Relaxed structures: Be3Ti on amorphous Al2O3

The learned potential PET-MAD made the oxide and the electrode by melting and quenching. DFT then relaxed the atoms toward forces of 0.1 eV/Å.

A periodic stack of oxide and electrode (Al58Be86O87Ti29), relaxed in r2SCAN:
260
Lattice="10.5 0 0 0 10.5 0 0 0 28.2297" pbc="T T T"
Al 2.493 6.17 -0.002
O 8.8 2.437 0.161
Al 1.57 2.974 0.41
O 0.854 6.642 0.385
O 4.461 10.2 0.379
O 9.079 5.747 0.529
O 6.444 6.623 0.451
O 8.854 8.312 0.481
Al 8.422 10.142 0.487
O 3.354 2.471 0.629
Al 4.753 1.332 0.718
O 0.143 3.845 1.175
Al 5.177 5.626 1.181
O 1.92 9.355 1.19
O 0.862 1.379 1.273
Al 7.428 7.749 1.371
O 3.57 6.251 1.52
O 6.97 9.402 1.554
Al 10.499 5.556 1.695
Al 9.226 2.382 1.922
O 8.634 0.649 2.008
O 5.805 1.441 2.162
O 7.886 3.396 2.628
O 5.803 4.872 2.632
Al 6.946 0.085 2.85
Al 0.785 0.945 2.944
O 1.222 6.072 2.909
Al 2.079 9.354 2.901
O 7.337 6.984 2.979
Al 2.897 6.369 3.133
Al 7.713 5.131 3.155
O 9.439 5.53 3.243
Al 6.423 2.588 3.385
O 0.352 9.755 3.391
O 2.459 0.562 3.524
O 10.396 2.312 3.505
O 2.846 8.037 3.781
O 6.12 9.38 4.134
O 3.41 5.073 4.198
O 7.222 1.239 4.254
Al 5.228 4.888 4.365
Al 0.189 6.051 4.361
Al 6.628 7.693 4.434
O 5.271 3.139 4.644
O 7.183 4.802 4.829
O 5.337 6.586 4.987
Al 0.082 9.328 5.096
Al 0.166 2.918 5.168
O 0.822 4.61 5.236
O 0.467 7.581 5.199
Al 2.582 0.75 5.323
Al 2.475 8.148 5.624
O 4.298 0.931 5.744
O 1.725 9.733 5.709
Al 5.374 10.01 5.685
O 9.05 2.688 5.805
Al 2.535 4.867 5.809
O 9.215 10.192 5.78
Al 7.928 1.204 5.883
O 1.38 1.886 5.929
O 7.624 7.752 5.886
O 4.236 8.719 6.119
Al 7.815 3.9 6.199
O 2.897 6.557 6.296
Al 4.933 2.528 6.466
O 3.625 3.78 6.635
Al 4.606 7.056 6.591
O 6.851 10.366 6.627
O 6.767 2.566 6.777
Al 8.186 9.207 6.865
O 8.286 5.123 7.333
Al 7.589 6.722 7.444
O 5.849 6.716 7.738
Ti 1.153 1.565 8.109
O 8.58 8.02 8.095
Ti 2.884 3.56 8.564
Be 8.687 4.606 8.811
Be 0.408 4.19 8.898
Be 1.209 9.147 8.915
Be 1.514 6.534 9.109
Be 2.997 10.34 9.085
Be 9.959 0.088 9.236
Be 4.562 1.659 9.332
Ti 6.986 2.539 9.277
Be 5.454 6.949 9.298
Be 9.624 8.223 9.294
Be 9.586 2.282 9.367
Be 5.13 9.437 9.562
Be 5.055 3.96 9.781
Be 3.426 5.598 9.897
Be 2.655 1.629 10.095
Be 10.075 5.996 10.072
Ti 3.298 8.013 10.241
Be 7.522 9.222 10.183
Be 8.271 0.706 10.343
Be 7.062 5.434 10.283
Be 0.957 2.796 10.393
Be 1.315 0.024 10.537
Be 1.404 5.08 10.676
Be 6.207 0.391 10.754
Ti 8.999 3.992 11.117
Be 9.529 9.563 11.074
Ti 0.903 7.922 11.233
Ti 3.226 3.636 11.348
Be 5.198 2.12 11.387
Be 6.373 3.808 11.394
Be 4.977 5.672 11.387
Ti 5.792 8.112 11.531
Ti 3.821 10.483 11.462
Ti 8.665 7.308 11.712
Be 7.331 1.906 11.848
Ti 9.926 1.316 11.987
Be 1.839 1.604 12.072
Be 0.128 5.777 12.278
Be 0.857 3.585 12.369
Be 6.878 5.58 12.412
Ti 2.771 5.985 12.719
Ti 7.645 9.946 12.741
Be 1.328 10.159 12.652
Be 3.65 2.016 12.954
Be 7.449 3.622 13.21
Ti 3.33 8.538 13.151
Be 9.975 9.023 13.241
Be 8.889 5.281 13.364
Ti 4.986 3.98 13.483
Ti 5.572 0.758 13.644
Be 9.638 3.259 13.597
Be 5.199 6.537 13.616
Be 7.228 7.313 13.676
Be 2.964 0.379 13.848
Be 2.622 3.744 13.821
Be 8.098 1.754 13.873
Be 0.628 4.766 14.142
Ti 0.972 7.219 14.299
Be 5.664 8.671 14.258
Be 9.61 0.256 14.486
Ti 1.142 2.006 14.476
Be 6.817 5.268 14.502
Be 1.349 9.803 14.662
Be 3.902 1.97 14.968
Be 8.218 8.921 14.979
Be 8.367 3.944 15.051
Be 7.34 0.443 15.283
Ti 8.945 6.608 15.413
Be 4.067 9.788 15.445
Ti 3.603 7.284 15.497
Be 6.31 6.953 15.613
Ti 6.382 2.865 15.725
Be 2.235 5.025 15.678
Be 10.294 8.847 15.748
Be 4.939 5.117 15.826
Be 9.162 1.995 15.896
Be 2.556 0.721 16.178
Be 0.401 0.34 16.322
Ti 10.22 4.34 16.415
Be 7.344 5.115 16.494
Be 8.868 10.301 16.528
Be 5.128 0.908 16.609
Be 1.883 9.074 16.613
Ti 6.344 9.159 16.823
Be 0.911 2.276 16.958
Ti 3.486 2.988 17.084
Be 8.765 8.285 17.113
Ti 0.84 6.738 17.267
Be 7.469 1.16 17.435
Be 5.118 6.906 17.396
Be 3.478 5.439 17.573
Be 7.193 6.928 17.643
Be 8.917 5.943 17.761
Be 5.744 4.644 17.865
Be 10.352 9.535 17.904
Be 9.71 1.22 18.014
Be 1.674 4.384 17.956
Be 3.112 7.438 17.987
Ti 3.817 9.688 17.993
Be 5.802 2.478 18.068
Ti 8.239 3.544 18.201
Be 8.221 9.954 18.498
Ti 1.717 0.698 18.599
Be 5.979 0.089 18.668
Be 0.169 2.967 18.773
Be 1.589 8.633 18.771
Be 4.256 1.382 18.913
Be 10.328 5.066 18.958
Be 5.814 8.08 19.125
Ti 9.615 7.635 19.299
Be 4.37 3.651 19.41
Be 1.92 6.207 19.365
Al 7.058 5.885 19.823
Be 6.443 1.807 19.877
O 5.877 7.234 20.458
O 2.256 6.015 20.879
O 4.487 3.966 20.98
O 9.91 7.678 21.177
O 6.375 1.754 21.398
O 8.008 5.857 21.442
Al 9.173 4.454 21.746
Al 0.834 6.758 21.676
O 7.397 8.949 21.676
Al 3.597 5.284 21.77
Al 6.83 0.077 22.108
Al 5.678 8.031 22.067
Al 5.51 3.11 22.227
Al 8.366 7.514 22.171
O 0.16 5.263 22.504
O 4.208 6.821 22.56
O 5.174 9.762 22.573
O 8.767 3.342 23.021
O 1.488 7.705 23.02
O 2.848 4.352 23.142
O 5.837 4.428 23.298
O 6.686 7.319 23.43
O 7.628 0.672 23.477
O 4.647 2.072 23.487
O 9.213 7.419 23.721
Al 4.388 0.25 23.78
Al 1.217 4.754 23.836
Al 2.966 7.102 23.904
Al 8.296 2.102 24.124
Al 5.829 5.918 24.137
O 2.72 0.774 24.241
Al 2.985 2.731 24.173
O 1.268 3.142 24.546
Al 0.279 7.541 24.552
O 3.289 8.683 24.835
O 1.528 6.199 24.852
O 4.323 6.362 25.032
O 0.435 9.339 25.009
Al 8.064 7.496 25.078
O 9.615 1.416 25.236
Al 2.076 9.947 25.207
O 5.294 0.361 25.326
Al 5.395 2.137 25.467
O 7.116 2.463 25.497
O 8.027 9.264 25.511
O 6.978 6.138 25.615
O 3.891 3.066 25.709
Al 9.526 10.198 25.758
Al 0.205 2.694 25.868
Al 4.298 7.768 26.049
O 9.648 7.246 26.117
Al 6.518 9.92 26.241
O 9.985 4.132 26.417
O 5.748 8.435 26.557
O 2.182 10.107 26.958
O 1.156 2.012 27.169
Al 6.536 5.567 27.201
Al 7.31 2.318 27.345
Al 3.922 3.517 27.447
O 7.322 0.434 27.471
O 5.458 2.263 27.508
O 7.403 4.144 27.534
O 3.249 7.592 27.465
O 9.897 10.289 27.53
O 2.377 4.461 27.827
O 4.914 4.969 27.771
Al 9.826 7.125 27.834
Al 9.155 4.146 27.911
Al 0.963 0.406 28.009
Al 3.14 9.245 28.189

A periodic stack of oxide and electrode (Al58Be86O87Ti29), relaxed in r2SCAN:
260
Lattice="10.5 0 0 0 10.5 0 0 0 27.8755" pbc="T T T"
O 9.941 0.531 0.033
O 7.14 2.073 0.255
O 6.84 7.193 0.355
O 2.427 1.275 0.536
O 2.214 9.397 0.556
Al 2.116 7.508 0.741
Al 8.266 0.786 0.803
O 4.034 7.509 0.857
Al 0.366 9.607 0.892
O 5.098 3.271 0.993
Al 6.885 3.821 1.055
O 0.225 2.811 1.171
Al 1.361 4.324 1.277
O 0.495 7.943 1.606
O 2.099 6.001 1.716
O 10.259 5.041 1.894
Al 2.559 0.21 2.022
O 6.561 5.332 2.125
Al 7.12 6.988 2.13
Al 9.605 3.458 2.331
O 8.59 0.361 2.437
Al 4.095 3.053 2.438
O 7.871 3.37 2.43
O 0.819 0.061 2.502
O 2.539 3.807 2.531
Al 10.439 6.626 2.623
Al 4.293 7.839 2.563
O 6.023 8.246 2.836
O 8.7 7.12 2.933
O 3.752 1.359 2.997
O 3.289 9.199 3.143
Al 9.944 0.703 3.479
Al 2.478 5.361 3.473
Al 6.9 4.396 3.741
O 3.921 6.468 3.68
O 9.959 2.485 3.761
O 5.045 3.826 3.784
O 1.003 6.218 4.037
Al 6.286 9.13 4.428
O 8.918 5.001 4.497
Al 4.317 1.02 4.648
O 6.672 6.071 4.619
O 5.996 0.349 4.687
Al 8.381 6.711 4.721
O 7.368 3.098 5.014
O 2.524 4.199 5.044
Al 3.151 8.954 4.973
Al 9.129 3.384 5.082
Al 5.06 6.584 5.077
O 7.726 8.505 5.117
O 9.774 0.105 5.186
O 4.872 8.351 5.23
Al 4.214 3.849 5.436
O 3.12 0.126 5.551
O 9.804 7.404 5.641
Al 6.606 1.729 5.778
O 4.87 2.257 5.814
Al 0.931 6.735 5.753
O 2.132 7.955 5.867
Al 9.22 9.053 5.881
O 10.261 2.871 6.313
O 4.639 5.367 6.253
Al 1.362 3.727 6.404
O 7.89 1.332 6.904
O 1.078 5.414 6.944
Al 9.764 1.048 6.953
O 2.416 2.49 7.086
Al 2.379 0.678 7.243
O 9.411 9.525 7.545
Be 4.52 5.803 7.744
Be 7.445 1.447 8.415
Be 2.364 2.781 8.703
Ti 3.51 8.891 8.7
Ti 0.627 9.884 8.802
Ti 1.534 5.658 8.899
Be 0.198 1.95 9.018
Be 5.911 8.374 9.025
Be 7.109 6.541 9.146
Be 4.795 2.495 9.159
Be 5.897 4.598 9.161
Ti 8.25 9.131 9.176
Be 5.727 0.448 9.342
Be 3.716 4.414 9.315
Be 9.265 5.418 9.61
Be 3.559 0.734 9.746
Be 9.097 0.891 9.678
Ti 4.504 6.584 9.943
Be 10.329 7.263 9.896
Be 1.747 7.905 9.944
Be 6.697 2.694 10.112
Be 8.97 3.094 10.147
Be 0.865 3.528 10.224
Be 1.615 1.308 10.436
Be 3.228 2.79 10.729
Be 2.331 9.78 10.844
Be 5.04 3.928 10.998
Be 8.609 7.099 11.007
Be 6.541 7.409 10.956
Ti 7.428 4.885 11.117
Be 10.192 1.656 11.163
Ti 5.055 9.461 11.161
Be 5.138 1.621 11.252
Ti 10.029 9.475 11.252
Be 3.128 7.927 11.493
Ti 7.606 0.813 11.598
Ti 2.732 5.23 11.601
Be 7.74 8.926 11.632
Ti 10.01 5.124 11.948
Be 1.086 7.014 11.857
Be 3.204 1.03 11.989
Be 1.21 0.372 12.349
Be 8.788 2.921 12.404
Be 4.924 7.209 12.465
Be 6.442 2.939 12.554
Ti 1.22 2.826 12.696
Be 1.382 8.796 12.793
Be 5.71 5.048 12.862
Be 3.273 9.601 12.869
Be 9.787 7.639 13.02
Be 9.875 1.073 13.208
Ti 3.834 3.271 13.22
Ti 7.369 7.071 13.207
Be 6.44 9.463 13.156
Be 2.739 7.328 13.396
Be 8.501 9.637 13.586
Be 7.7 4.432 13.706
Ti 5.18 0.936 13.773
Be 4.042 5.796 13.79
Ti 1.562 5.174 13.957
Be 0.116 9.755 14.085
Be 9.795 3.559 14.266
Ti 2.321 0.825 14.436
Be 9.256 5.754 14.44
Ti 7.889 1.715 14.45
Ti 4.622 8.681 14.638
Be 5.885 3.551 14.722
Be 2.233 8.866 14.702
Ti 0.583 7.247 15.231
Be 2.038 3.19 15.291
Be 8.681 8.008 15.283
Be 3.301 6.815 15.439
Be 3.777 4.626 15.514
Ti 6.038 6.208 15.487
Be 4.053 2.512 15.65
Ti 6.733 9.712 15.604
Be 9.204 10.155 15.839
Be 0.126 4.612 15.994
Be 0.848 9.7 15.994
Be 4.565 0.465 16.173
Be 6.097 1.926 16.178
Ti 0.021 1.9 16.264
Be 2.912 9.871 16.332
Ti 8.079 3.818 16.423
Be 1.995 5.597 16.391
Be 9.065 6.231 16.506
Be 2.484 1.495 16.838
Be 7.991 1.197 16.98
Be 5.365 4.011 16.952
Be 7.485 7.544 17.154
Be 4.211 5.843 17.398
Ti 2.318 7.841 17.447
Ti 5.091 8.446 17.419
Ti 9.996 8.355 17.595
Be 4.449 2.181 17.657
Ti 2.506 3.816 17.697
Be 5.944 0.412 17.824
Be 0.438 6.008 17.822
Be 7.761 9.563 17.813
Be 1.326 10.359 17.832
Be 10.371 3.888 17.971
Be 6.545 5.657 17.969
Be 3.615 0.164 18.111
Be 9.685 0.286 18.212
Be 6.55 2.49 18.211
Be 8.817 5.715 18.544
Be 8.995 2.356 18.604
Ti 1.222 1.889 19.139
Be 7.644 4.052 19.099
Be 5.111 3.978 19.243
Be 7.886 7.818 19.237
Be 7.546 0.788 19.272
Be 4.961 1.398 19.414
Be 1.204 8.864 19.46
Be 9.788 3.989 19.946
Al 3.648 9.193 19.866
O 7.515 0.365 20.849
O 7.859 8.048 20.762
O 2.006 9.268 20.751
O 4.73 1.395 20.91
O 4.732 4.009 20.894
O 2.038 2.023 21.002
Al 8.931 1.879 21.16
O 4.824 9.283 21.331
O 10.039 0.467 21.385
O 10.015 3.458 21.436
Al 8.736 9.534 21.386
Al 3.676 2.66 21.542
Al 5.846 0.263 21.582
Al 7.521 6.579 21.702
O 5.669 6.64 21.854
Al 0.824 9.869 21.878
Al 1.093 3.062 22.076
Al 5.569 4.903 22.131
O 10.179 8.536 22.1
O 7.355 4.782 22.192
O 2.442 4.143 22.34
Al 4.76 7.995 22.508
O 8.394 2.13 22.941
O 8.243 9.683 23.116
O 6.13 0.858 23.171
O 8.114 7.038 23.326
O 4.023 2.451 23.381
Al 8.345 3.86 23.364
O 3.305 8.098 23.548
O 1.304 10.134 23.58
O 0.867 2.385 23.743
Al 9.348 8.312 23.696
Al 3.357 4.027 23.808
O 4.92 4.884 23.843
O 5.685 8.467 23.935
Al 7.812 0.684 23.978
O 9.736 4.507 24.28
Al 1.84 8.624 24.363
Al 5.146 1.51 24.522
Al 7.051 7.649 24.623
O 0.35 7.733 24.633
Al 0.615 0.88 24.658
Al 0.642 3.701 24.904
O 7.427 3.93 24.931
Al 4.272 9.001 24.986
O 9.45 0.431 25.078
O 2.226 4.522 25.071
O 4.121 0.248 25.163
O 8.377 8.485 25.425
O 6.723 0.732 25.469
Al 5.798 4.632 25.454
O 6.636 6.324 25.729
O 5.136 2.936 25.905
O 2.666 8.976 25.872
Al 8.866 4.216 26.036
O 1.542 1.073 26.135
O 10.276 3.129 26.344
Al 0.164 7.233 26.342
O 5.333 8.59 26.425
O 9.417 5.994 26.533
Al 9.096 9.847 26.499
O 4.447 5.614 26.649
Al 2.712 5.167 26.686
Al 6.137 10.157 26.753
Al 2.918 0.102 26.94
O 1.713 6.639 27.024
Al 7.792 6.295 27.089
O 10.305 8.725 27.177
Al 5.167 7.118 27.409
Al 5.425 2.155 27.515
O 7.621 4.561 27.459
O 4.804 0.506 27.59
Al 0.923 2.074 27.595
O 2.028 3.875 27.597
O 7.657 9.965 27.618

A periodic stack of oxide and electrode (Al58Be86O87Ti29), relaxed in r2SCAN:
260
Lattice="10.5 0 0 0 10.5 0 0 0 27.8678" pbc="T T T"
O 6.374 0.153 0.217
O 8.584 1.746 0.171
O 6.163 7.529 0.353
O 0.466 10.322 0.389
Al 7.039 9.001 0.556
Al 6.875 5.991 0.711
Al 9.777 7.309 0.771
Al 10.132 1.283 0.889
Al 1.749 9.285 1.18
O 5.38 5.184 1.38
Al 3.824 6.201 1.363
Al 2.72 1.677 1.483
Al 7.477 1.002 1.592
O 8.434 6.466 1.617
O 0.77 7.83 1.721
O 0.969 2.051 1.903
O 6.452 2.391 1.852
O 3.646 2.992 2.095
O 2.624 0.022 2.205
O 7.368 9.701 2.191
Al 5.375 3.628 2.342
O 3.725 7.705 2.299
O 9.174 1.083 2.411
O 2.55 5.354 2.374
Al 1.45 6.626 2.981
Al 8.622 6.045 3.311
O 10.427 5.743 3.431
Al 10.453 1.565 3.462
Al 2.94 3.895 3.51
O 7.504 4.765 3.724
O 4.689 4.247 3.88
Al 7.38 9.175 3.878
Al 2.548 0.34 3.975
Al 4.025 8.036 4.02
O 8.335 7.629 4.095
O 0.793 0.219 4.345
O 2.956 2.016 4.405
O 2.108 7.496 4.367
O 5.829 8.538 4.441
O 10.254 2.903 4.542
O 1.916 4.582 4.837
O 3.58 9.692 4.759
Al 0.136 4.635 4.869
O 7.994 10.431 4.908
O 4.501 6.731 5.27
O 5.722 1.74 5.404
Al 7.66 4.378 5.433
Al 4.83 5.039 5.405
O 9.11 5.524 5.607
Al 4.135 2.163 5.793
Al 8.845 7.307 5.769
Al 7.247 1.152 5.908
O 10.337 8.189 5.872
O 8.127 2.761 5.979
Al 1.548 7.606 6.039
Al 0.301 9.957 5.973
Al 5.784 7.765 6.092
Al 9.853 2.537 6.341
O 3.848 3.867 6.335
O 6.304 5.024 6.356
O 1.852 9.268 6.606
Al 3.521 9.803 6.583
O 10.148 0.874 6.711
O 0.386 3.985 6.711
O 7.497 7.96 6.711
Al 2.172 4.472 6.765
O 3.622 0.984 7.022
O 2.03 6.269 7.051
O 4.699 8.662 7.155
O 7.418 0.449 7.597
Al 7.91 9.231 8.108
Be 10.343 3.86 8.277
Ti 5.547 5.098 8.352
Be 2.597 6.086 8.582
Ti 9.582 1.057 8.741
Ti 3.528 1.224 8.996
Be 3.142 3.937 9.046
Ti 4.646 7.796 8.997
Ti 6.575 0.961 9.349
Be 10.221 9.056 9.27
Be 1.368 2.49 9.442
Ti 7.4 6.747 9.392
Be 9.782 5.556 9.633
Be 1.198 0.421 9.716
Ti 7.708 3.805 9.697
Be 1.338 4.656 9.782
Be 2.514 9.396 9.845
Be 5.092 3.175 9.856
Be 6.508 8.983 10.062
Be 10.132 3.508 10.235
Be 1.359 7.356 10.372
Be 8.48 9.687 10.528
Be 4.581 9.845 10.605
Be 2.991 2.891 10.796
Be 8.354 1.402 10.864
Be 9.715 7.512 10.852
Be 4.798 1.425 11.105
Be 0.061 1.611 11.089
Ti 3.205 5.657 11.072
Ti 6.056 5.37 11.401
Be 8.64 5.712 11.388
Be 5.416 7.913 11.441
Be 3.225 8.247 11.447
Be 6.58 2.472 11.648
Be 0.392 5.619 11.616
Be 7.637 7.736 11.619
Ti 0.317 9.664 11.608
Ti 2.637 0.617 11.84
Be 1.069 3.426 11.796
Be 4.66 3.319 11.957
Ti 6.589 10.432 12.176
Ti 8.994 3.269 12.379
Be 8.647 9.148 12.811
Be 9.066 0.713 12.861
Be 2.717 2.986 12.973
Be 4.312 6.95 12.975
Be 0.566 1.464 13.093
Ti 1.502 7.499 13.092
Be 4.273 9.251 13.143
Be 1.867 4.96 13.17
Be 9.269 7.225 13.203
Be 4.214 4.738 13.271
Be 7.795 5.416 13.268
Be 6.506 3.7 13.392
Be 10.034 5.303 13.671
Ti 6.665 7.765 13.817
Be 2.128 9.889 13.848
Be 7.416 1.829 13.972
Ti 4.825 1.923 14.033
Be 0.718 3.422 14.218
Be 5.765 10.027 14.412
Be 2.195 1.563 14.534
Be 3.226 6.133 14.546
Be 7.84 10.24 14.538
Ti 10.393 9.759 14.57
Be 9.608 1.85 14.727
Be 8.337 3.827 14.818
Be 3.77 10.377 15.04
Be 1.282 5.558 15.082
Be 8.418 6.036 15.095
Ti 5.67 5.271 15.193
Be 10.371 7.064 15.163
Ti 3.034 3.841 15.314
Be 8.604 8.227 15.54
Ti 4.726 8.039 15.62
Ti 2.103 8.143 15.647
Be 6.637 2.967 15.652
Be 1.862 0.082 16.013
Be 9.987 4.753 15.967
Be 6.793 9.083 16.067
Be 6.985 7.014 16.189
Be 3.325 1.569 16.395
Ti 5.835 0.694 16.467
Be 3.633 5.975 16.616
Be 8.564 10.118 16.616
Be 4.884 2.962 16.66
Be 0.049 0.362 16.918
Ti 0.939 2.725 16.934
Be 9.213 6.552 16.966
Be 10.162 8.438 16.959
Ti 8.696 2.101 17.157
Be 3.504 9.911 17.208
Ti 7.595 4.756 17.289
Ti 1.256 6.219 17.47
Be 5.488 6.66 17.743
Be 3.128 3.734 17.829
Be 1.46 9.083 17.817
Be 3.347 7.753 17.937
Be 6.513 2.604 17.954
Be 5.307 9.125 18.04
Be 1.908 0.679 18.072
Be 5.134 4.477 18.098
Ti 7.702 8.217 18.136
Be 9.973 4.537 18.157
Be 7.147 0.23 18.359
Be 9.689 9.829 18.548
Be 3.455 5.648 18.636
Ti 4.294 1.56 18.682
Be 10.433 1.359 18.915
Be 1.481 4.5 19.172
Be 2.962 9.734 19.234
Be 1.986 2.438 19.274
Ti 9.947 7.109 19.268
Be 6.613 6.099 19.464
Be 2.114 6.744 19.766
O 9.931 0.206 20.045
Be 3.344 3.792 19.98
Al 8.04 2.323 20.301
Al 8.287 9.77 20.367
O 0.239 8.381 20.698
O 2.677 9.852 20.865
O 6.802 6.085 20.996
O 4.876 1.389 21.074
O 9.466 6.158 21.067
Al 0.776 10.053 21.101
O 7.458 0.665 21.179
Al 2.991 1.297 21.185
O 6.937 3.495 21.193
O 2.836 6.788 21.152
O 9.337 3.277 21.329
O 5.262 8.8 21.364
O 3.951 3.996 21.453
Al 8.216 4.864 21.464
O 1.156 1.381 21.623
Al 3.475 8.403 21.598
Al 5.871 0.028 21.726
Al 5.387 3.034 21.839
Al 6.579 7.638 21.782
O 8.13 8.574 21.842
Al 9.712 7.7 21.923
Al 0.46 3.019 21.994
Al 2.832 5.239 22.165
O 1.097 4.662 22.504
O 0.669 9.795 22.88
O 3.128 1.192 23.018
O 8.506 5.329 23.249
O 3.125 8.299 23.299
O 0.108 7.31 23.385
O 5.554 10.346 23.444
Al 1.439 0.799 23.544
O 5.566 2.575 23.544
Al 10.352 5.576 23.466
O 6.111 7.213 23.471
O 3.644 5.582 23.651
O 0.551 2.391 23.869
Al 4.271 7.117 24.04
Al 4.476 1.197 24.163
Al 1.263 8.575 24.227
Al 7.248 6.076 24.343
O 1.957 10.244 24.939
Al 5.765 9.435 25.004
Al 5.447 3.468 25.095
O 6.193 4.978 25.09
O 0.166 5.107 25.131
O 3.862 2.639 25.304
Al 0.346 3.182 25.492
O 1.974 7.274 25.487
O 4.641 8.06 25.524
O 7.36 9.251 25.538
O 8.424 6.708 25.555
O 4.88 0.304 25.714
O 10.413 9.062 25.666
Al 8.791 8.457 26.004
O 9.196 3.478 26.104
Al 9.2 5.306 26.401
O 1.035 1.658 26.474
Al 2.649 2.501 26.531
O 6.223 2.598 26.549
O 1.78 4.019 26.531
Al 1.507 5.806 26.465
Al 1.079 10.227 26.488
Al 3.24 7.876 26.6
Al 5.281 1.17 27.17
Al 7.828 3.076 27.162
O 10.446 6.152 27.446
O 2.472 9.208 27.44
O 7.782 4.831 27.57
O 3.051 6.404 27.607
O 3.562 1.612 27.777
O 8.73 8.501 27.818
